Relaxed structures: Fm-3m Th(111) on R-3m Bi2Te2Se(0001)

13 cells of Th(111) on 9 of Bi2Te2Se(0001), with [4-1-3] along [1-210]; the film is strained by +0.9% and +0.9% in the plane and +0.9% along its normal. The learned potential PET-MAD placed the film on the substrate, for up to three pairs of terminations. DFT then relaxed up to 6 Å on each side of the interface, with the rest of the substrate held and the rest of the film rigid, and the same atoms of each slab alone.

The strained slab of Fm-3m Th(111) alone (Th52), relaxed in r2SCAN+rVV10:
52
Lattice="12.9189 0 0 -6.4595 11.1881 0 0 0 21.6" pbc="T T F"
Th 7.995 0.04 6.552
Th 11.47 0.902 6.552
Th 2.031 1.76 6.553
Th 5.507 2.625 6.552
Th 8.986 3.481 6.551
Th -0.452 4.343 6.552
Th 3.025 5.206 6.551
Th 6.506 6.064 6.552
Th -2.939 6.928 6.551
Th 0.537 7.785 6.551
Th 4.018 8.645 6.551
Th -5.424 9.508 6.552
Th -1.943 10.366 6.551
Th 5.999 0.61 9.391
Th 9.478 1.47 9.394
Th 0.037 2.331 9.393
Th 3.514 3.192 9.392
Th 6.994 4.052 9.394
Th -2.447 4.913 9.39
Th 1.031 5.774 9.392
Th 4.511 6.634 9.392
Th 7.987 7.495 9.393
Th -1.454 8.355 9.393
Th 2.024 9.216 9.392
Th 5.502 10.077 9.392
Th -3.938 10.937 9.393
Th 0.527 0.333 12.244
Th 4.005 1.194 12.244
Th 7.483 2.054 12.244
Th 10.961 2.915 12.244
Th 1.521 3.776 12.244
Th 4.999 4.636 12.244
Th 8.477 5.497 12.244
Th -0.964 6.357 12.244
Th 2.514 7.218 12.244
Th 5.993 8.079 12.244
Th -3.448 8.939 12.244
Th 0.03 9.8 12.244
Th 3.508 10.661 12.244
Th 7.966 0.054 15.002
Th 11.445 0.915 15.002
Th 2.004 1.775 15.002
Th 5.482 2.636 15.002
Th 8.96 3.496 15.002
Th -0.48 4.357 15.002
Th 2.998 5.218 15.002
Th 6.476 6.078 15.002
Th -2.965 6.939 15.002
Th 0.513 7.8 15.002
Th 3.992 8.66 15.002
Th -5.449 9.521 15.002
Th -1.971 10.381 15.002
